Relaxed crystal structures

Li2VO3 (P-1), relaxed in r2SCAN+U:
{"group": "P-1", "cell": {"a": 4.909, "b": 5.03, "c": 5.082, "alpha": 99.23, "beta": 101.52, "gamma": 118.99}, "sites": [["Li", "1a", 0, 0, 0], ["Li", "1h", 0.5, 0.5, 0.5], ["Li", "2i", 0.1639, 0.8439, 0.4919], ["V", "2i", 0.3379, 0.6796, 0.9957], ["O", "2i", 0.0662, 0.4289, 0.225], ["O", "2i", 0.2868, 0.277, 0.7701], ["O", "2i", 0.4298, 0.0778, 0.2297]]}

LiV2O4 (Cm), relaxed in r2SCAN+U:
{"group": "Cm", "cell": {"a": 10.131, "b": 5.789, "c": 5.876, "beta": 125.33}, "sites": [["Li", "2a", 0, 0, 0], ["Li", "2a", 0.2502, 0, 0.7451], ["V", "2a", 0.619, 0, 0.3649], ["V", "2a", 0.6223, 0, 0.8672], ["V", "4b", 0.3737, 0.2573, 0.3743], ["O", "2a", 0.3772, 0, 0.5911], ["O", "2a", 0.3915, 0, 0.1567], ["O", "2a", 0.8534, 0, 0.592], ["O", "2a", 0.8674, 0, 0.1406], ["O", "4b", 0.1113, 0.2694, 0.6083], ["O", "4b", 0.1339, 0.2735, 0.1314]]}

AlV2O5 (Fdd2), relaxed in r2SCAN+U:
{"group": "Fdd2", "cell": {"a": 7.478, "b": 7.754, "c": 12.669}, "sites": [["Al", "8a", 0, 0, 0], ["V", "16b", 0.1218, 0.1218, 0.6211], ["O", "8a", 0, 0, 0.4977], ["O", "16b", 0.1127, 0.1183, 0.325], ["O", "16b", 0.1148, 0.379, 0.1716]]}
